Relaxed structures from a DFT study of these cases:
- an O vacancy with added Cl near the interface of amorphous Al2O3 on bixbyite In2O3(001)
- an O vacancy near the interface of amorphous Al2O3 on bixbyite In2O3(001)

They can include metastable forms and reference structures, such as a clean host or a free molecule. Learned potentials proposed many of the starting structures, and made any amorphous part.

A periodic cell (Al44ClIn48O137, charge +1), relaxed in r2SCAN:
230
Lattice="10.1571 0 0 0 10.1571 0 0 0 26.5713" pbc="T T T"
O 6.588 4.014 0.114
O 1.973 4.531 0.2
O 3.878 9.398 0.32
In 2.653 7.708 0.917
In 0.101 4.929 1.024
In 7.888 2.658 1.135
In 7.599 7.7 1.132
In 0.211 9.784 1.065
In 5.273 0.517 1.243
In 2.716 2.789 1.173
In 5.3 5.377 1.165
O 9.311 1.198 2.09
O 1.188 6.398 2.118
O 6.308 9.054 2.112
O 4.207 3.989 2.215
O 3.99 6.742 2.284
O 1.716 9.111 2.394
O 3.647 1.303 2.512
O 8.765 4.109 2.47
O 6.758 6.278 2.482
O 9.067 8.615 2.455
O 6.499 1.696 2.615
O 1.379 3.594 2.636
In 7.822 0.083 3.306
In 2.652 5.204 3.281
In 0.477 7.718 3.627
In 5.5 7.704 3.619
In 4.907 2.636 3.732
In 9.982 2.646 3.655
In 2.652 0.115 3.948
In 7.777 5.185 4.015
O 3.993 8.678 4.716
O 1.339 1.663 4.805
O 6.433 3.638 4.806
O 9.099 6.767 4.771
O 6.777 9.152 4.82
O 8.735 1.235 4.857
O 3.644 4.099 4.888
O 1.725 6.311 4.857
O 4.084 1.291 5.241
O 9.196 3.994 5.24
O 6.312 6.399 5.202
O 1.241 9.073 5.189
In 0.146 0.463 6.195
In 2.678 2.652 6.185
In 7.767 2.665 6.201
In 5.217 4.855 6.199
In 0.149 5.545 6.179
In 2.664 7.741 6.179
In 7.749 7.743 6.152
In 5.213 9.925 6.153
O 9.165 9.091 7.143
O 6.303 1.335 7.154
O 1.254 4.001 7.171
O 4.097 6.398 7.151
O 8.716 6.322 7.518
O 3.634 9.17 7.509
O 1.708 1.25 7.565
O 9.099 1.7 7.633
O 4.014 3.599 7.647
O 6.782 4.089 7.551
O 1.337 6.768 7.627
O 6.41 8.714 7.567
In 7.707 0.151 8.335
In 2.68 5.173 8.355
In 0.482 2.697 8.733
In 9.92 7.742 8.69
In 4.897 7.753 8.677
In 5.556 2.676 8.764
In 2.677 0.141 9.077
In 7.754 5.227 9.064
O 6.425 6.815 9.838
O 1.276 8.737 9.827
O 6.78 1.264 9.929
O 9.106 3.661 9.87
O 3.709 6.256 9.868
O 8.631 9.173 9.868
O 3.99 1.713 9.983
O 1.706 4.135 9.975
O 4.095 9.088 10.249
O 1.219 1.378 10.317
O 6.347 4.053 10.302
O 9.18 6.431 10.305
In 2.677 7.603 11.043
In 10.079 10.076 11.101
In 5.187 0.508 11.311
In 7.758 2.733 11.271
In 0.128 4.902 11.285
In 5.279 5.609 11.294
In 7.731 7.771 11.287
In 2.659 2.717 11.37
O 4.113 4.107 12.207
O 6.288 9.144 12.237
O 1.219 6.509 12.304
O 9.164 1.41 12.358
Cl 1.98 9.471 12.483
O 6.408 1.817 12.63
O 6.786 6.404 12.644
O 4.011 6.917 12.636
O 9.164 8.776 12.598
O 8.728 4.165 12.655
O 1.344 3.736 12.764
O 3.587 1.472 12.979
In 7.702 0.149 13.408
In 2.702 5.371 13.431
In 4.954 2.861 13.824
In 9.959 2.832 13.922
In 0.385 7.719 13.934
In 5.446 7.821 13.944
In 7.861 5.378 14.177
In 2.56 0.388 14.58
O 3.838 4.402 14.866
O 8.862 7.043 14.949
O 6.936 9.05 14.885
O 6.722 3.659 15.074
O 1.913 6.594 15.132
O 4.116 9.161 15.072
O 8.641 1.226 15.178
O 5.736 1.382 15.237
O 1.035 1.736 15.242
O 0.881 9.335 15.17
O 6.065 6.22 15.298
O 9.355 4.253 15.384
Al 7.222 2.083 15.79
Al 7.954 8.173 15.961
Al 4.784 0.246 16.133
Al 10.036 0.343 16.108
Al 6.049 4.793 16.282
O 3.318 1.258 16.448
Al 3.213 4.82 16.436
O 1.643 4.023 16.538
Al 0.035 4.811 16.808
Al 1.772 7.179 16.799
Al 1.85 2.209 16.875
O 9.107 9.135 16.936
O 4.703 4.032 17.195
O 0.176 6.519 17.314
O 7.497 4.907 17.403
O 7.038 7.655 17.361
O 5.679 10.005 17.545
O 0.561 1.155 17.61
O 7.338 2.121 17.553
O 3.102 6.197 17.568
O 1.479 8.57 17.886
Al 9.849 8.171 18.32
O 9.788 3.979 18.421
Al 7.478 6.345 18.407
Al 8.021 3.502 18.461
Al 5.88 8.45 18.491
O 2.425 2.861 18.572
Al 6.56 0.88 18.727
Al 4.174 3.202 18.668
O 4.188 8.223 18.908
O 5.941 6.497 19.229
Al 2.579 8.774 19.249
Al 0.724 0.738 19.337
Al 3.846 6.433 19.34
O 5.011 1.798 19.402
O 8.779 7.003 19.429
Al 1.091 3.616 19.538
O 6.843 9.432 19.59
O 9.764 9.512 19.637
O 6.884 3.919 19.713
O 4.211 4.592 19.732
O 2.426 0.283 19.766
O 7.723 1.471 20.025
O 2.186 7.256 20.053
O 0.284 2.198 20.257
Al 5.915 5.288 20.623
O 1.837 4.744 20.667
Al 8.233 9.869 20.681
Al 3.956 0.996 20.8
Al 6.517 2.57 20.941
O 4.397 6.387 21.193
Al 8.514 6.843 21.243
Al 1.556 6.352 21.432
O 3.106 2.427 21.531
Al 3.637 4.214 21.527
O 5.579 1.211 21.747
Al 9.343 2.296 21.698
O 7.275 5.728 21.677
O 5.453 3.935 21.797
O 7.866 8.416 21.805
O 3.745 9.495 21.766
O 10.01 6.183 21.94
O 9.162 0.551 22.045
O 7.808 2.997 22.092
Al 4.02 7.742 22.239
O 0.248 3.411 22.607
O 2.364 7.321 22.725
O 1.478 0.938 22.944
Al 1.927 2.804 22.956
Al 6.92 4.217 23.105
O 2.851 4.449 23.109
Al 2.927 10.144 23.191
Al 0.002 0.041 23.415
Al 9.955 4.997 23.372
Al 6.941 8.304 23.368
Al 5.726 1.171 23.499
O 5.223 7.766 23.533
O 0.113 8.529 23.923
O 6.9 10.019 24
O 4.094 0.907 24.115
O 8.428 4.687 24.127
O 6.111 5.394 24.144
O 6.17 2.724 24.161
O 7.959 7.36 24.419
O 0.894 5.844 24.486
Al 1.75 7.628 24.477
O 2.516 9.278 24.609
O 1.725 2.993 24.72
O 9.49 1.012 24.79
Al 4.866 6.366 24.91
Al 2.446 4.787 25.043
Al 7.493 5.776 25.259
O 3.152 6.752 25.318
Al 7.925 0.329 25.397
Al 9.455 7.749 25.387
Al 0.472 2.172 25.617
Al 5.347 3.209 25.642
O 4.24 4.596 25.59
Al 3.221 0.408 25.745
O 6.066 6.741 26.276
O 0.895 8.022 26.285
O 8.619 9.12 26.309
O 4.242 1.945 26.429
O 6.926 1.169 26.508
O 8.813 6.313 26.515
O 1.589 1.069 26.555
O 9.596 3.173 26.561

A periodic cell (Al44ClIn48O137, charge +1), relaxed in r2SCAN:
230
Lattice="10.1571 0 0 0 10.1571 0 0 0 26.5713" pbc="T T T"
O 6.501 4.044 0.11
O 1.961 4.535 0.259
O 3.874 9.472 0.334
In 2.671 7.769 0.933
In 0.205 9.834 1.047
In 7.872 2.698 1.1
In 0.079 4.967 1.061
In 7.593 7.756 1.126
In 5.285 0.573 1.232
In 2.697 2.795 1.214
In 5.33 5.432 1.231
O 9.305 1.241 2.077
O 1.191 6.438 2.125
O 6.299 9.095 2.115
O 4.195 4.032 2.216
O 3.993 6.787 2.315
O 1.708 9.163 2.391
O 3.65 1.335 2.524
O 8.736 4.132 2.465
O 6.779 6.334 2.503
O 9.063 8.66 2.454
O 6.497 1.741 2.608
O 1.363 3.629 2.667
In 7.814 0.119 3.299
In 2.646 5.239 3.29
In 0.467 7.756 3.624
In 5.504 7.75 3.637
In 4.902 2.668 3.736
In 9.964 2.666 3.657
In 2.647 0.142 3.956
In 7.773 5.212 4.029
O 3.985 8.708 4.728
O 1.328 1.682 4.807
O 6.427 3.665 4.808
O 9.095 6.793 4.774
O 6.774 9.183 4.826
O 8.725 1.258 4.855
O 3.638 4.122 4.891
O 1.715 6.339 4.861
O 4.08 1.317 5.246
O 9.186 4.015 5.241
O 6.304 6.423 5.211
O 1.234 9.094 5.19
In 0.135 0.478 6.196
In 2.668 2.671 6.185
In 7.757 2.682 6.204
In 5.209 4.875 6.206
In 0.143 5.565 6.178
In 2.654 7.76 6.183
In 7.742 7.764 6.157
In 5.201 9.946 6.161
O 9.159 9.104 7.148
O 6.296 1.35 7.155
O 1.242 4.015 7.168
O 4.085 6.413 7.154
O 6.771 4.099 7.548
O 8.707 6.332 7.519
O 3.624 9.181 7.516
O 1.698 1.26 7.563
O 9.087 1.709 7.63
O 4.004 3.614 7.649
O 1.328 6.782 7.629
O 6.396 8.728 7.571
In 7.695 0.16 8.336
In 2.666 5.183 8.357
In 0.474 2.704 8.728
In 9.907 7.743 8.696
In 4.884 7.762 8.683
In 5.542 2.677 8.764
In 2.658 0.14 9.077
In 7.749 5.226 9.063
O 6.412 6.81 9.831
O 1.26 8.73 9.844
O 6.763 1.258 9.933
O 9.092 3.654 9.863
O 3.691 6.261 9.87
O 8.608 9.163 9.864
O 3.978 1.701 9.963
O 1.693 4.136 9.973
O 1.201 1.37 10.31
O 6.343 4.046 10.29
O 9.176 6.427 10.314
O 4.072 9.086 10.262
In 2.669 7.605 11.058
In 10.043 10.08 11.09
In 5.163 0.503 11.327
In 7.742 2.721 11.27
In 0.109 4.881 11.288
In 5.265 5.591 11.279
In 7.709 7.763 11.287
In 2.654 2.693 11.354
O 4.117 4.066 12.17
O 6.27 9.129 12.242
O 9.14 1.39 12.358
O 1.204 6.489 12.354
Cl 1.91 9.462 12.502
O 6.403 1.806 12.637
O 8.716 4.138 12.643
O 6.774 6.378 12.629
O 3.996 6.893 12.627
O 9.139 8.774 12.598
O 1.328 3.693 12.739
O 3.615 1.402 12.939
In 7.666 0.136 13.43
In 2.717 5.308 13.387
In 4.943 2.804 13.85
In 9.962 2.78 13.917
In 0.335 7.697 13.903
In 5.455 7.779 13.941
In 7.829 5.327 14.168
In 2.616 0.301 14.578
O 3.771 4.272 14.817
O 8.846 7.002 14.923
O 6.947 8.996 14.894
O 6.7 3.614 15.097
O 4.145 9.091 15.08
O 8.66 1.177 15.187
O 5.771 1.292 15.242
O 1.049 1.6 15.182
O 9.327 4.21 15.344
O 6.038 6.172 15.269
O 2.109 6.374 15.266
O 0.985 9.135 15.284
Al 7.234 2.041 15.801
Al 7.959 8.128 15.987
Al 10.078 0.262 16.105
Al 4.819 0.164 16.163
Al 6.028 4.778 16.297
Al 3.076 4.924 16.312
O 3.349 1.205 16.411
O 1.59 3.941 16.484
Al 1.882 2.165 16.827
Al 0.016 4.784 16.76
Al 1.72 7.196 16.808
O 9.12 9.102 16.941
O 4.629 4.092 17.13
O 0.111 6.511 17.232
O 7.473 4.889 17.411
O 7.05 7.612 17.383
O 0.599 1.111 17.576
O 7.307 2.077 17.563
O 5.618 9.903 17.625
O 2.9 6.106 17.679
O 1.477 8.52 17.989
Al 7.997 3.472 18.449
O 9.755 3.95 18.356
Al 7.592 6.332 18.428
Al 9.859 8.174 18.371
O 2.441 2.814 18.518
Al 4.174 3.214 18.59
Al 5.863 8.308 18.62
Al 6.532 0.828 18.75
O 4.143 8.026 18.99
Al 0.75 0.736 19.313
O 5.012 1.82 19.387
Al 1.086 3.62 19.41
Al 3.413 6.256 19.445
O 6.197 6.6 19.413
Al 2.592 8.739 19.358
O 8.902 6.979 19.46
O 6.829 9.416 19.639
O 9.755 9.547 19.63
O 6.918 3.924 19.734
O 4.292 4.58 19.68
O 2.452 0.288 19.768
O 7.728 1.47 20.038
O 0.302 2.216 20.208
O 1.89 4.884 20.316
O 2.096 7.333 20.282
Al 5.949 5.324 20.621
Al 8.246 9.845 20.69
Al 3.943 1.027 20.786
Al 6.498 2.581 20.934
O 4.296 6.3 21.219
Al 8.576 6.8 21.272
Al 3.691 4.25 21.447
O 3.108 2.489 21.525
Al 9.281 2.288 21.606
O 5.55 1.235 21.739
O 7.318 5.692 21.742
Al 1.662 6.191 21.653
O 5.452 3.96 21.806
O 7.913 8.383 21.817
O 3.742 9.515 21.771
O 9.174 0.554 22.032
O 10.056 6.129 22.012
O 7.77 2.968 22.114
Al 4 7.748 22.213
O 0.167 3.411 22.533
O 2.529 4.691 22.746
Al 1.845 2.87 22.841
O 1.492 0.987 22.94
O 2.4 7.378 22.855
Al 6.939 4.244 23.101
Al 2.934 0.013 23.201
Al 0.014 0.082 23.41
Al 9.951 4.974 23.418
Al 6.953 8.301 23.355
Al 5.739 1.192 23.486
O 5.226 7.76 23.5
O 0.109 8.575 23.948
O 6.911 10.03 23.98
O 4.114 0.929 24.12
O 6.169 2.741 24.164
O 8.429 4.674 24.18
O 6.12 5.407 24.165
O 7.953 7.371 24.44
Al 1.754 7.719 24.538
O 1.686 3.147 24.618
O 0.855 5.889 24.565
O 2.489 9.368 24.652
O 9.501 1.063 24.785
Al 4.837 6.378 24.892
Al 2.344 4.882 25.14
O 4.128 4.605 25.345
Al 7.484 5.792 25.274
Al 7.934 0.36 25.375
O 3.138 6.823 25.43
Al 9.452 7.769 25.391
Al 0.479 2.257 25.575
Al 5.28 3.277 25.58
Al 3.232 0.481 25.747
O 6.025 6.751 26.287
O 0.88 8.079 26.316
O 8.614 9.151 26.301
O 4.228 2.014 26.427
O 1.597 1.173 26.529
O 6.943 1.182 26.507
O 8.794 6.342 26.544
O 9.595 3.231 26.55

A periodic cell (Al44ClIn48O137, charge +1), relaxed in HSE06:
230
Lattice="10.1571 0 0 0 10.1571 0 0 0 26.5713" pbc="T T T"
O 9.583 3.176 0.005
O 6.528 3.965 0.187
O 1.959 4.505 0.195
O 3.87 9.418 0.342
In 2.658 7.724 0.93
In 0.105 4.923 1.035
In 7.613 7.711 1.145
In 0.214 9.8 1.085
In 7.884 2.652 1.151
In 2.722 2.795 1.192
In 5.32 5.385 1.196
In 5.276 0.522 1.254
O 9.312 1.204 2.11
O 1.191 6.397 2.126
O 6.316 9.056 2.12
O 4.198 4.007 2.233
O 3.996 6.75 2.288
O 1.714 9.119 2.408
O 3.653 1.312 2.528
O 8.769 4.11 2.48
O 6.772 6.294 2.497
O 9.073 8.627 2.47
O 6.495 1.686 2.632
O 1.383 3.599 2.649
In 7.824 0.091 3.32
In 2.653 5.209 3.292
In 0.484 7.721 3.632
In 5.511 7.716 3.629
In 4.91 2.646 3.74
In 9.989 2.652 3.666
In 2.66 0.122 3.96
In 7.788 5.192 4.025
O 4.005 8.688 4.723
O 1.347 1.669 4.817
O 6.44 3.648 4.812
O 9.11 6.771 4.781
O 6.784 9.157 4.83
O 8.746 1.246 4.865
O 3.653 4.104 4.9
O 1.732 6.322 4.862
O 4.093 1.299 5.25
O 9.202 4.004 5.247
O 6.323 6.406 5.207
O 1.253 9.08 5.193
In 0.157 0.471 6.2
In 2.688 2.659 6.194
In 7.776 2.674 6.205
In 5.226 4.864 6.202
In 0.159 5.553 6.187
In 2.674 7.749 6.183
In 7.758 7.751 6.158
In 5.221 9.935 6.16
O 9.175 9.1 7.146
O 6.319 1.342 7.158
O 1.267 4.011 7.18
O 4.105 6.404 7.157
O 8.729 6.336 7.524
O 3.646 9.175 7.511
O 1.717 1.259 7.572
O 9.112 1.709 7.632
O 6.791 4.098 7.553
O 1.345 6.773 7.625
O 6.419 8.727 7.57
O 4.026 3.611 7.653
In 7.722 0.161 8.332
In 2.69 5.183 8.36
In 0.491 2.706 8.737
In 4.907 7.762 8.676
In 9.934 7.753 8.692
In 5.569 2.69 8.762
In 2.684 0.149 9.08
In 7.765 5.237 9.065
O 6.433 6.822 9.837
O 1.291 8.744 9.827
O 6.795 1.285 9.917
O 9.116 3.675 9.873
O 3.715 6.273 9.87
O 8.649 9.189 9.866
O 4.003 1.72 9.99
O 1.713 4.143 9.976
O 4.107 9.101 10.241
O 1.226 1.387 10.316
O 6.36 4.066 10.3
O 9.191 6.441 10.302
In 2.694 7.619 11.048
In 10.088 10.088 11.103
In 5.218 0.516 11.284
In 7.764 2.749 11.273
In 0.14 4.916 11.284
In 5.288 5.619 11.291
In 7.744 7.78 11.281
In 2.669 2.73 11.373
O 4.122 4.124 12.211
O 6.308 9.162 12.223
O 1.238 6.523 12.308
O 9.162 1.421 12.355
Cl 1.993 9.489 12.47
O 6.404 1.824 12.617
O 6.795 6.415 12.632
O 4.024 6.926 12.637
O 9.176 8.789 12.587
O 8.739 4.178 12.653
O 1.35 3.757 12.758
O 3.568 1.504 12.992
In 7.711 0.16 13.402
In 2.715 5.386 13.435
In 4.953 2.864 13.82
In 9.97 2.849 13.916
In 0.392 7.73 13.932
In 5.459 7.834 13.935
In 7.863 5.385 14.171
In 2.562 0.398 14.575
O 3.85 4.423 14.87
O 8.869 7.046 14.929
O 6.951 9.049 14.866
O 4.133 9.187 15.048
O 6.719 3.669 15.069
O 1.908 6.603 15.137
O 0.881 9.357 15.141
O 8.637 1.233 15.175
O 5.741 1.399 15.238
O 1.03 1.745 15.235
O 6.086 6.231 15.288
O 9.349 4.252 15.378
Al 7.226 2.096 15.792
Al 7.957 8.167 15.949
Al 4.788 0.261 16.125
Al 10.038 0.348 16.094
Al 6.043 4.803 16.271
O 3.315 1.265 16.43
Al 3.211 4.817 16.44
O 1.639 4.023 16.532
Al 0.028 4.804 16.803
Al 1.762 7.156 16.812
Al 1.849 2.21 16.866
O 9.116 9.13 16.916
O 4.702 4.04 17.196
O 0.164 6.51 17.312
O 7.484 4.917 17.405
O 7.04 7.668 17.36
O 5.671 10.021 17.546
O 0.571 1.148 17.601
O 7.336 2.13 17.557
O 3.096 6.189 17.575
O 1.473 8.553 17.89
Al 9.841 8.178 18.312
O 9.78 3.977 18.413
Al 7.473 6.357 18.407
Al 8.011 3.516 18.458
Al 5.879 8.464 18.486
O 2.426 2.866 18.564
Al 6.553 0.894 18.733
Al 4.173 3.212 18.671
O 4.188 8.223 18.897
O 5.941 6.506 19.232
Al 2.579 8.77 19.246
Al 0.725 0.738 19.328
Al 3.848 6.439 19.347
O 5.005 1.808 19.409
O 8.776 7.013 19.425
Al 1.088 3.616 19.53
O 6.84 9.446 19.584
O 9.757 9.521 19.623
O 6.883 3.924 19.719
O 4.213 4.6 19.736
O 2.423 0.277 19.765
O 7.716 1.477 20.038
O 2.202 7.259 20.064
O 0.279 2.199 20.244
Al 5.916 5.298 20.629
O 1.833 4.748 20.65
Al 8.234 9.875 20.675
Al 3.951 1.004 20.808
Al 6.509 2.581 20.949
O 4.399 6.396 21.194
Al 8.519 6.852 21.241
Al 1.573 6.349 21.439
O 3.099 2.433 21.528
Al 3.633 4.215 21.521
Al 9.33 2.298 21.684
O 7.283 5.735 21.673
O 5.567 1.229 21.757
O 5.451 3.949 21.803
O 7.865 8.424 21.8
O 3.744 9.508 21.777
O 10.02 6.196 21.936
O 9.171 0.554 22.041
O 7.799 2.998 22.104
Al 4.022 7.751 22.243
O 0.234 3.42 22.587
O 2.371 7.328 22.732
O 1.482 0.948 22.95
Al 1.909 2.814 22.943
Al 6.924 4.226 23.115
O 2.825 4.459 23.087
Al 2.933 0.002 23.203
Al 0.006 0.056 23.42
Al 9.967 5.009 23.364
Al 6.938 8.329 23.363
Al 5.723 1.192 23.507
O 5.23 7.772 23.53
O 0.128 8.548 23.938
O 6.9 10.04 24.002
O 4.097 0.92 24.129
O 8.437 4.722 24.122
O 6.168 2.739 24.18
O 6.127 5.411 24.152
O 7.968 7.412 24.423
O 0.904 5.852 24.484
Al 1.763 7.639 24.487
O 2.526 9.29 24.618
O 1.7 3.008 24.703
O 9.488 1.023 24.793
Al 4.863 6.352 24.926
Al 2.432 4.785 25.041
Al 7.511 5.839 25.231
O 3.158 6.765 25.34
Al 7.927 0.336 25.403
Al 9.47 7.781 25.401
Al 0.467 2.187 25.626
O 4.228 4.598 25.558
Al 5.328 3.213 25.657
Al 3.217 0.42 25.758
O 6.076 6.726 26.287
O 0.906 8.04 26.3
O 8.633 9.139 26.328
O 4.229 1.949 26.444
O 6.931 1.156 26.528
O 8.818 6.337 26.513
O 1.581 1.085 26.565
